Relaxed surfaces of Ni2V4O9 (Cc)

Miller indices refer to the conventional cell with roughly a = 9.7 Å, b = 5.1 Å, c = 12.6 Å, beta = 94.3°. A slab's termination, or an adsorbate's site, needn't be the most stable one. Unless it was free, the lattice is the bulk crystal's, which may come from another functional.

A (010) slab with H added as an adsorbate (1 H, 12 Ni, 54 O and 24 V atoms, net moment 13 μB), relaxed in r2SCAN+U with the first 30 atoms held:
91
Lattice="9.6066 0 0 -0.929 12.3371 0 0 0 21.5506" pbc="T T F"
O 7.752 6.617 6.012
O 6.038 1.403 6.207
O 8.691 9.676 6.212
O 4.319 10.545 6.17
O 1.612 2.544 6.272
O 7.088 3.774 6.317
O 2.506 5.315 6.279
O 3.339 7.871 6.339
O -0.001 12.126 6.381
V 8.007 5.199 6.845
V 1.46 4.099 7.017
Ni 7.422 8.302 6.993
V 4.529 9.113 7.016
Ni 3.937 12.273 7.04
V 2.021 0.895 7.131
Ni 7.833 2.085 7.108
V 5.343 2.753 7.081
Ni 4.253 6.193 7.062
V 1.737 7.018 7.089
V 0.689 10.287 7.066
V 7.721 11.087 7.141
O 3.812 1.675 7.55
O 0.279 5.686 7.456
O 5.642 7.47 7.677
O 6.358 9.935 7.744
O 2.109 11.55 7.707
O 4.751 4.398 7.799
O 9.263 3.24 7.896
O 8.189 0.402 8.02
O 1.159 8.659 7.977
O 6.442 2.455 8.597
O 7.396 5.325 8.638
O 2.937 6.576 8.597
O -0.568 10.639 8.595
O 1.29 1.212 8.788
O 2.034 3.789 8.78
O 8.226 7.909 8.766
O 3.915 9.497 8.77
O 4.655 11.966 8.87
Ni 9.108 6.138 9.412
V 6.488 7.003 9.409
Ni 3.049 2.072 9.456
V 0.316 2.867 9.464
V 6.054 4.146 9.466
V 3.412 4.989 9.521
V 2.954 11.151 9.523
V 6.954 0.828 9.635
Ni 2.572 8.242 9.593
V -0.167 9.049 9.602
V 5.59 10.305 9.578
Ni 8.633 12.311 9.635
O 5.127 5.8 10.171
O 8.702 1.734 10.298
O 4.39 3.331 10.276
O 0.804 7.4 10.275
O 1.559 9.962 10.27
O 6.911 11.502 10.378
O 3.422 0.407 10.451
O -0.101 4.464 10.461
O 5.984 8.622 10.46
O 7.739 6.56 11.023
O 1.635 2.495 11.073
O 8.744 9.459 11.163
O 4.281 10.552 11.242
O 6.826 3.774 11.3
O 2.567 5.376 11.327
O 6.121 1.288 11.379
O 3.328 7.84 11.52
O -0.152 11.861 11.636
V 2.228 0.856 11.946
V 8.193 4.92 11.914
V 1.569 7.082 11.917
Ni 4.732 0.013 11.991
Ni 7.873 2.163 12.04
V 4.996 2.939 12.03
V 1.161 4.127 11.982
Ni 4.381 6.093 12.003
Ni 7.36 8.212 11.959
V 4.922 8.935 12.003
V 1.024 10.28 12.038
V 7.592 11.23 12.163
O 3.818 1.695 12.722
O 0.483 5.956 12.673
O 5.549 7.507 12.821
O 1.122 8.727 12.789
O 6.566 9.848 12.798
O 2.083 11.481 12.782
O 9.16 3.504 12.851
O 4.774 4.362 12.881
O 8.176 0.533 13.155
H 8.73 0.708 13.923

A (010) slab with H added as an adsorbate (1 H, 12 Ni, 54 O and 24 V atoms, net moment 13 μB), relaxed in r2SCAN+U with the first 30 atoms held:
91
Lattice="9.6066 0 0 -0.929 12.3371 0 0 0 21.5506" pbc="T T F"
O 7.752 6.617 6.012
O 6.038 1.403 6.207
O 8.691 9.676 6.212
O 4.319 10.545 6.17
O 1.612 2.544 6.272
O 7.088 3.774 6.317
O 2.506 5.315 6.279
O 3.339 7.871 6.339
O -0.001 12.126 6.381
V 8.007 5.199 6.845
V 1.46 4.099 7.017
Ni 7.422 8.302 6.993
V 4.529 9.113 7.016
Ni 3.937 12.273 7.04
V 2.021 0.895 7.131
Ni 7.833 2.085 7.108
V 5.343 2.753 7.081
Ni 4.253 6.193 7.062
V 1.737 7.018 7.089
V 0.689 10.287 7.066
V 7.721 11.087 7.141
O 3.812 1.675 7.55
O 0.279 5.686 7.456
O 5.642 7.47 7.677
O 6.358 9.935 7.744
O 2.109 11.55 7.707
O 4.751 4.398 7.799
O 9.263 3.24 7.896
O 8.189 0.402 8.02
O 1.159 8.659 7.977
O 6.44 2.453 8.595
O 7.407 5.31 8.644
O 2.937 6.565 8.599
O -0.552 10.689 8.583
O 1.295 1.218 8.791
O 2.036 3.786 8.788
O 8.169 7.885 8.787
O 3.912 9.494 8.776
O 4.664 11.966 8.874
Ni 9.108 6.142 9.427
V 6.5 7.003 9.407
Ni 3.054 2.067 9.465
V 0.319 2.868 9.454
V 6.058 4.146 9.463
V 3.414 4.988 9.532
V 2.931 11.148 9.523
V 6.952 0.823 9.632
Ni 2.55 8.23 9.581
V -0.135 9.033 9.574
V 5.574 10.292 9.564
Ni 8.644 12.314 9.616
O 5.129 5.797 10.182
O 8.697 1.721 10.273
O 4.392 3.329 10.285
O 0.821 7.36 10.322
O 1.578 9.961 10.311
O 6.912 11.462 10.409
O 3.438 0.405 10.464
O -0.095 4.455 10.467
O 6.003 8.629 10.48
O 1.644 2.471 11.091
O 7.725 6.568 11.058
O 6.832 3.767 11.297
O 4.313 10.547 11.265
O 6.124 1.295 11.364
O 2.579 5.357 11.375
O 8.783 9.534 11.37
O 3.359 7.812 11.45
O -0.139 11.883 11.695
V 8.198 4.918 11.921
V 4.822 8.862 11.924
Ni 4.761 0.004 11.99
V 2.264 0.851 11.979
Ni 7.883 2.149 12.017
V 5.02 2.944 12.028
V 1.157 4.091 11.989
Ni 4.421 6.085 12.016
V 1.549 7.02 11.954
Ni 7.396 8.251 11.985
V 1.038 10.211 12.092
V 7.707 11.142 12.057
O 3.859 1.685 12.733
O 0.434 5.914 12.682
O 9.159 3.469 12.846
O 1.248 8.655 12.837
O 6.697 10.001 12.826
O 2.08 11.462 12.786
O 4.814 4.367 12.894
O 5.571 7.596 12.867
O 8.235 0.466 13.007
H 8.781 0.613 13.787

A (010) slab with H added as an adsorbate (1 H, 12 Ni, 54 O and 24 V atoms, net moment 13 μB), relaxed in r2SCAN+U with the first 30 atoms held:
91
Lattice="9.6066 0 0 -0.929 12.3371 0 0 0 21.5506" pbc="T T F"
O 7.752 6.617 6.012
O 6.038 1.403 6.207
O 8.691 9.676 6.212
O 4.319 10.545 6.17
O 1.612 2.544 6.272
O 7.088 3.774 6.317
O 2.506 5.315 6.279
O 3.339 7.871 6.339
O -0.001 12.126 6.381
V 8.007 5.199 6.845
V 1.46 4.099 7.017
Ni 7.422 8.302 6.993
V 4.529 9.113 7.016
Ni 3.937 12.273 7.04
V 2.021 0.895 7.131
Ni 7.833 2.085 7.108
V 5.343 2.753 7.081
Ni 4.253 6.193 7.062
V 1.737 7.018 7.089
V 0.689 10.287 7.066
V 7.721 11.087 7.141
O 3.812 1.675 7.55
O 0.279 5.686 7.456
O 5.642 7.47 7.677
O 6.358 9.935 7.744
O 2.109 11.55 7.707
O 4.751 4.398 7.799
O 9.263 3.24 7.896
O 8.189 0.402 8.02
O 1.159 8.659 7.977
O 6.437 2.451 8.6
O 7.409 5.323 8.649
O 2.935 6.558 8.592
O -0.543 10.654 8.599
O 1.302 1.237 8.773
O 2.038 3.793 8.785
O 8.151 7.913 8.819
O 3.912 9.498 8.769
O 4.661 11.965 8.878
Ni 9.103 6.158 9.436
V 6.487 7.012 9.423
Ni 3.063 2.071 9.462
V 0.319 2.879 9.46
V 6.064 4.144 9.475
V 3.408 4.99 9.544
V 2.929 11.143 9.521
V 6.962 0.829 9.634
Ni 2.536 8.228 9.557
V -0.125 9.039 9.599
V 5.569 10.301 9.578
Ni 8.652 12.327 9.571
O 5.13 5.789 10.186
O 8.693 1.738 10.273
O 4.402 3.325 10.293
O 0.811 7.399 10.332
O 1.559 9.966 10.329
O 6.925 11.47 10.401
O 3.452 0.405 10.458
O -0.101 4.469 10.458
O 5.997 8.645 10.506
O 1.653 2.483 11.066
O 7.707 6.581 11.082
O 4.246 10.549 11.24
O 6.834 3.742 11.314
O 6.161 1.272 11.41
O 2.568 5.358 11.379
O 3.345 7.797 11.368
O -0.109 11.954 11.4
O 8.761 9.593 11.698
V 2.236 0.863 11.949
V 8.196 4.909 11.922
V 4.75 8.855 11.906
Ni 4.757 0.014 11.972
V 5.03 2.94 12.04
V 1.151 4.097 11.989
Ni 4.384 6.074 12.011
V 1.514 7.054 12.003
Ni 7.321 8.239 12.042
Ni 7.931 2.082 12.061
V 0.979 10.224 12.081
V 7.771 11.326 12.06
O 3.859 1.666 12.722
O 0.405 5.885 12.682
O 9.149 3.444 12.829
O 6.413 9.98 12.819
O 1.959 11.456 12.802
O 4.801 4.358 12.902
O 5.498 7.58 12.875
O 1.367 8.629 12.857
O 8.399 0.289 13.038
H 6.365 9.989 13.781

A (010) slab with H added as an adsorbate (1 H, 12 Ni, 54 O and 24 V atoms, net moment 13 μB), relaxed in r2SCAN+U with the first 30 atoms held:
91
Lattice="9.6066 0 0 -0.929 12.3371 0 0 0 21.5506" pbc="T T F"
O 7.752 6.617 6.012
O 6.038 1.403 6.207
O 8.691 9.676 6.212
O 4.319 10.545 6.17
O 1.612 2.544 6.272
O 7.088 3.774 6.317
O 2.506 5.315 6.279
O 3.339 7.871 6.339
O -0.001 12.126 6.381
V 8.007 5.199 6.845
V 1.46 4.099 7.017
Ni 7.422 8.302 6.993
V 4.529 9.113 7.016
Ni 3.937 12.273 7.04
V 2.021 0.895 7.131
Ni 7.833 2.085 7.108
V 5.343 2.753 7.081
Ni 4.253 6.193 7.062
V 1.737 7.018 7.089
V 0.689 10.287 7.066
V 7.721 11.087 7.141
O 3.812 1.675 7.55
O 0.279 5.686 7.456
O 5.642 7.47 7.677
O 6.358 9.935 7.744
O 2.109 11.55 7.707
O 4.751 4.398 7.799
O 9.263 3.24 7.896
O 8.189 0.402 8.02
O 1.159 8.659 7.977
O 6.422 2.46 8.611
O 2.956 6.584 8.595
O -0.568 10.634 8.597
O 7.406 5.333 8.656
O 1.328 1.192 8.811
O 2.073 3.821 8.784
O 8.232 7.893 8.763
O 3.915 9.502 8.774
O 4.655 11.964 8.873
Ni 9.141 6.101 9.403
V 6.492 7.008 9.388
Ni 3.062 2.075 9.463
V 0.367 2.857 9.52
V 6.082 4.138 9.484
V 3.448 4.988 9.49
V 2.94 11.171 9.517
V 6.968 0.836 9.635
Ni 2.578 8.242 9.585
V -0.153 9.034 9.57
V 5.583 10.312 9.574
Ni 8.63 12.318 9.635
O 5.156 5.806 10.182
O 8.622 1.668 10.317
O 4.406 3.34 10.298
O 0.83 7.374 10.286
O 1.569 9.962 10.277
O 6.925 11.468 10.419
O 3.414 0.411 10.48
O 5.979 8.622 10.456
O -0.063 4.494 10.569
O 7.74 6.582 11.048
O 8.804 9.405 11.147
O 1.664 2.496 11.188
O 2.616 5.409 11.33
O 4.296 10.564 11.267
O 6.072 1.316 11.38
O 6.874 3.785 11.367
O 3.34 7.853 11.519
O -0.187 11.844 11.65
V 8.197 5.005 11.912
V 1.565 7.112 11.938
Ni 7.367 8.276 11.943
Ni 4.716 0.014 12
V 2.209 0.841 11.989
Ni 7.82 2.072 12.046
V 1.308 4.196 11.95
Ni 4.435 6.113 12.013
V 4.882 8.931 11.964
V 0.988 10.271 12.031
V 4.978 2.931 12.052
V 7.532 11.381 12.205
O 0.518 5.928 12.714
O 6.635 9.949 12.741
O 3.818 1.691 12.762
O 1.12 8.709 12.81
O 2.057 11.46 12.783
O 9.183 3.445 12.943
O 4.77 4.375 12.894
O 5.582 7.581 12.853
O 8.19 0.449 13.081
H 9.185 3.393 13.904

A (010) slab with H added as an adsorbate (1 H, 12 Ni, 54 O and 24 V atoms, net moment 13 μB), relaxed in r2SCAN+U with the first 30 atoms held:
91
Lattice="9.6066 0 0 -0.929 12.3371 0 0 0 21.5506" pbc="T T F"
O 7.752 6.617 6.012
O 6.038 1.403 6.207
O 8.691 9.676 6.212
O 4.319 10.545 6.17
O 1.612 2.544 6.272
O 7.088 3.774 6.317
O 2.506 5.315 6.279
O 3.339 7.871 6.339
O -0.001 12.126 6.381
V 8.007 5.199 6.845
V 1.46 4.099 7.017
Ni 7.422 8.302 6.993
V 4.529 9.113 7.016
Ni 3.937 12.273 7.04
V 2.021 0.895 7.131
Ni 7.833 2.085 7.108
V 5.343 2.753 7.081
Ni 4.253 6.193 7.062
V 1.737 7.018 7.089
V 0.689 10.287 7.066
V 7.721 11.087 7.141
O 3.812 1.675 7.55
O 0.279 5.686 7.456
O 5.642 7.47 7.677
O 6.358 9.935 7.744
O 2.109 11.55 7.707
O 4.751 4.398 7.799
O 9.263 3.24 7.896
O 8.189 0.402 8.02
O 1.159 8.659 7.977
O 6.441 2.461 8.596
O 7.405 5.316 8.649
O 2.947 6.565 8.584
O -0.563 10.63 8.593
O 1.284 1.212 8.788
O 2.031 3.792 8.788
O 8.209 7.893 8.772
O 3.917 9.504 8.767
O 4.652 11.969 8.868
Ni 9.13 6.134 9.41
V 6.488 7.008 9.391
Ni 3.046 2.071 9.461
V 0.306 2.855 9.466
V 6.071 4.141 9.497
V 3.425 4.992 9.508
V 2.935 11.146 9.525
V 6.943 0.822 9.616
Ni 2.559 8.227 9.577
V -0.14 9.009 9.61
V 5.583 10.31 9.573
Ni 8.638 12.29 9.636
O 5.134 5.804 10.176
O 0.812 7.396 10.238
O 8.683 1.724 10.284
O 4.389 3.342 10.284
O 1.559 9.963 10.294
O 6.921 11.489 10.407
O 3.396 0.404 10.453
O -0.105 4.442 10.494
O 5.969 8.624 10.45
O 7.707 6.58 11.047
O 1.614 2.488 11.081
O 8.777 9.413 11.162
O 4.287 10.575 11.245
O 6.059 1.297 11.323
O 2.574 5.387 11.334
O 6.849 3.774 11.366
O 3.337 7.874 11.431
O -0.204 11.864 11.619
V 2.188 0.844 11.95
V 1.244 4.188 11.936
V 8.223 5.026 11.919
V 4.818 8.9 11.928
Ni 4.702 0.018 11.983
Ni 7.779 2.065 12.012
V 4.969 2.964 12.048
Ni 4.392 6.137 11.999
V 1.514 7.092 12.027
Ni 7.334 8.278 11.958
V 0.966 10.27 12.053
V 7.517 11.371 12.207
O 3.799 1.721 12.714
O 0.355 5.761 12.744
O 5.551 7.59 12.847
O 6.636 9.955 12.753
O 2.037 11.496 12.772
O 9.138 3.318 12.876
O 4.751 4.405 12.882
O 1.09 8.755 12.873
O 8.149 0.448 13.054
H 9.153 3.302 13.837

A (010) slab with H added as an adsorbate (1 H, 12 Ni, 54 O and 24 V atoms, net moment 13 μB), relaxed in r2SCAN+U with the first 30 atoms held:
91
Lattice="9.6066 0 0 -0.929 12.3371 0 0 0 21.5506" pbc="T T F"
O 7.752 6.617 6.012
O 6.038 1.403 6.207
O 8.691 9.676 6.212
O 4.319 10.545 6.17
O 1.612 2.544 6.272
O 7.088 3.774 6.317
O 2.506 5.315 6.279
O 3.339 7.871 6.339
O -0.001 12.126 6.381
V 8.007 5.199 6.845
V 1.46 4.099 7.017
Ni 7.422 8.302 6.993
V 4.529 9.113 7.016
Ni 3.937 12.273 7.04
V 2.021 0.895 7.131
Ni 7.833 2.085 7.108
V 5.343 2.753 7.081
Ni 4.253 6.193 7.062
V 1.737 7.018 7.089
V 0.689 10.287 7.066
V 7.721 11.087 7.141
O 3.812 1.675 7.55
O 0.279 5.686 7.456
O 5.642 7.47 7.677
O 6.358 9.935 7.744
O 2.109 11.55 7.707
O 4.751 4.398 7.799
O 9.263 3.24 7.896
O 8.189 0.402 8.02
O 1.159 8.659 7.977
O 6.44 2.458 8.596
O 7.387 5.338 8.636
O 2.943 6.579 8.601
O -0.567 10.636 8.594
O 1.282 1.21 8.783
O 2.031 3.788 8.781
O 8.23 7.913 8.76
O 3.91 9.494 8.764
O 4.673 11.979 8.865
Ni 9.106 6.143 9.413
V 6.475 7.024 9.427
Ni 3.04 2.071 9.458
V 0.311 2.865 9.463
V 6.056 4.149 9.465
V 3.412 4.987 9.52
V 2.955 11.159 9.512
V 6.951 0.828 9.636
Ni 2.588 8.238 9.607
V -0.151 9.037 9.588
V 5.599 10.291 9.566
Ni 8.638 12.3 9.643
O 5.122 5.795 10.182
O 8.685 1.73 10.286
O 4.384 3.331 10.276
O 0.834 7.389 10.279
O 1.574 9.949 10.278
O 3.39 0.407 10.447
O 6.936 11.486 10.422
O -0.099 4.465 10.457
O 5.952 8.612 10.499
O 7.762 6.559 11.008
O 1.616 2.486 11.07
O 8.771 9.427 11.149
O 4.285 10.628 11.152
O 6.821 3.766 11.297
O 2.569 5.368 11.336
O 6.105 1.309 11.387
O 3.365 7.803 11.642
O -0.194 11.845 11.615
V 8.184 4.91 11.898
V 1.563 7.065 11.937
Ni 7.359 8.237 11.906
Ni 4.702 0.028 11.978
V 2.195 0.846 11.954
V 4.994 2.926 12.02
V 1.155 4.114 11.984
Ni 4.387 6.044 12.014
V 0.983 10.267 12.032
Ni 7.888 2.125 12.054
V 4.807 9.063 12.061
V 7.527 11.324 12.207
O 3.787 1.696 12.708
O 0.487 5.945 12.698
O 9.146 3.5 12.838
O 1.117 8.716 12.79
O 6.573 9.902 12.782
O 2.055 11.469 12.768
O 4.787 4.334 12.915
O 5.727 7.345 12.899
O 8.207 0.41 13.024
H 5.819 7.271 13.853

A (010) slab (12 Ni, 54 O and 24 V atoms, net moment 12 μB), relaxed in r2SCAN+U with the first 30 atoms held:
90
Lattice="9.6066 0 0 -0.929 12.3371 0 0 0 21.5506" pbc="T T F"
O 7.752 6.617 6.012
O 6.038 1.403 6.207
O 8.691 9.676 6.212
O 4.319 10.545 6.17
O 1.612 2.544 6.272
O 7.088 3.774 6.317
O 2.506 5.315 6.279
O 3.339 7.871 6.339
O -0.001 12.126 6.381
V 8.007 5.199 6.845
V 1.46 4.099 7.017
Ni 7.422 8.302 6.993
V 4.529 9.113 7.016
Ni 3.937 12.273 7.04
V 2.021 0.895 7.131
Ni 7.833 2.085 7.108
V 5.343 2.753 7.081
Ni 4.253 6.193 7.062
V 1.737 7.018 7.089
V 0.689 10.287 7.066
V 7.721 11.087 7.141
O 3.812 1.675 7.55
O 0.279 5.686 7.456
O 5.642 7.47 7.677
O 6.358 9.935 7.744
O 2.109 11.55 7.707
O 4.751 4.398 7.799
O 9.263 3.24 7.896
O 8.189 0.402 8.02
O 1.159 8.659 7.977
O 6.441 2.456 8.596
O 7.396 5.322 8.639
O 2.942 6.575 8.594
O -0.568 10.635 8.591
O 1.286 1.212 8.784
O 2.032 3.791 8.782
O 8.225 7.902 8.761
O 3.92 9.504 8.771
O 4.663 11.972 8.875
Ni 9.105 6.132 9.411
V 6.489 7.001 9.41
Ni 3.043 2.071 9.462
V 0.312 2.866 9.464
V 6.054 4.142 9.47
V 3.412 4.989 9.525
V 2.947 11.158 9.524
V 6.953 0.833 9.639
Ni 2.58 8.24 9.588
V -0.151 9.035 9.582
V 5.589 10.31 9.58
Ni 8.641 12.301 9.638
O 5.127 5.804 10.175
O 8.689 1.733 10.286
O 4.385 3.335 10.278
O 0.821 7.38 10.263
O 1.567 9.96 10.266
O 6.93 11.491 10.408
O 3.406 0.407 10.456
O -0.104 4.465 10.458
O 5.976 8.624 10.455
O 7.726 6.57 11.028
O 1.624 2.49 11.073
O 8.798 9.409 11.149
O 6.824 3.768 11.305
O 2.573 5.381 11.341
O 4.289 10.567 11.251
O 6.105 1.303 11.372
O 3.347 7.844 11.497
O -0.187 11.854 11.593
V 8.186 4.918 11.91
V 1.557 7.064 11.916
Ni 7.372 8.255 11.935
Ni 4.717 0.024 11.987
V 2.2 0.85 11.962
V 4.992 2.943 12.033
V 1.154 4.119 11.982
Ni 4.4 6.105 12.008
V 4.879 8.921 11.97
V 0.995 10.268 12.032
Ni 7.886 2.135 12.054
V 7.541 11.368 12.203
O 3.804 1.703 12.711
O 0.466 5.958 12.667
O 6.626 9.941 12.729
O 9.156 3.509 12.838
O 5.572 7.571 12.843
O 1.149 8.712 12.776
O 2.042 11.484 12.77
O 4.781 4.375 12.878
O 8.216 0.449 13.035
